Relaxed crystal structures

EuYAl4 (F-43m), relaxed in r2SCAN:
{"group": "F-43m", "cell": {"a": 7.939}, "sites": [["Eu", "4a", 0, 0, 0], ["Y", "4c", 0.25, 0.25, 0.25], ["Al", "16e", 0.6249, 0.6249, 0.6249]]}

BaSrAl4 (Imm2), relaxed in r2SCAN:
{"group": "Imm2", "cell": {"a": 4.883, "b": 8.192, "c": 7.882}, "sites": [["Sr", "2a", 0, 0, 0.55], ["Ba", "2b", 0, 0.5, 0.4367], ["Al", "4d", 0, 0.174, 0.1617], ["Al", "4d", 0, 0.3237, 0.8432]]}

SrLaAl4 (Imm2), relaxed in r2SCAN:
{"group": "Imm2", "cell": {"a": 4.688, "b": 7.798, "c": 8.065}, "sites": [["Sr", "2a", 0, 0, 0.545], ["La", "2b", 0, 0.5, 0.4595], ["Al", "4d", 0, 0.1922, 0.1593], ["Al", "4d", 0, 0.3085, 0.8325]]}

SrLaAl4 (Immm), relaxed in r2SCAN:
{"group": "Immm", "cell": {"a": 4.473, "b": 9.295, "c": 7.754}, "sites": [["Sr", "2c", 0, 0, 0.5], ["La", "2b", 0, 0.5, 0.5], ["Al", "8l", 0, 0.2396, 0.1678]]}

SrThAl4 (P6/mmm), relaxed in r2SCAN:
{"group": "P6/mmm", "cell": {"a": 4.44, "c": 9.05}, "sites": [["Th", "1a", 0, 0, 0], ["Sr", "1b", 0, 0, 0.5], ["Al", "4h", "1/3", "2/3", 0.2259]]}

BaLaAl4 (P6/mmm), relaxed in r2SCAN:
{"group": "P6/mmm", "cell": {"a": 4.525, "c": 9.697}, "sites": [["La", "1a", 0, 0, 0], ["Ba", "1b", 0, 0, 0.5], ["Al", "4h", "1/3", "2/3", 0.2216]]}

Ba2La2Al8H (Pmm2), no spin, relaxed in r2SCAN:
{"group": "Pmm2", "cell": {"a": 4.515, "b": 9.632, "c": 7.831}, "sites": [["La", "1a", 0, 0, 0.008], ["La", "1c", 0.5, 0, 0.4887], ["Ba", "1b", 0, 0.5, -0.0028], ["Ba", "1d", 0.5, 0.5, 0.4982], ["Al", "2g", 0, 0.2173, 0.3326], ["Al", "2g", 0, 0.2244, 0.6676], ["Al", "2h", 0.5, 0.22, 0.8309], ["Al", "2h", 0.5, 0.2298, 0.1625], ["H", "1a", 0, 0, 0.3323]]}

SrLaAl4 (P6/mmm), relaxed in r2SCAN:
{"group": "P6/mmm", "cell": {"a": 4.487, "c": 9.301}, "sites": [["La", "1a", 0, 0, 0], ["Sr", "1b", 0, 0, 0.5], ["Al", "4h", "1/3", "2/3", 0.2322]]}

BaLaAl4 (F-43m), relaxed in r2SCAN:
{"group": "F-43m", "cell": {"a": 8.288}, "sites": [["Ba", "4a", 0, 0, 0], ["La", "4c", 0.25, 0.25, 0.25], ["Al", "16e", 0.6243, 0.6243, 0.6243]]}

BaLaAl4 (P-3m1), relaxed in r2SCAN:
{"group": "P-3m1", "cell": {"a": 5.909, "c": 9.592}, "sites": [["La", "2d", "1/3", "2/3", 0.0772], ["Ba", "2d", "1/3", "2/3", 0.4347], ["Al", "1a", 0, 0, 0], ["Al", "1b", 0, 0, 0.5], ["Al", "6i", 0.8297, 0.1703, 0.2338]]}
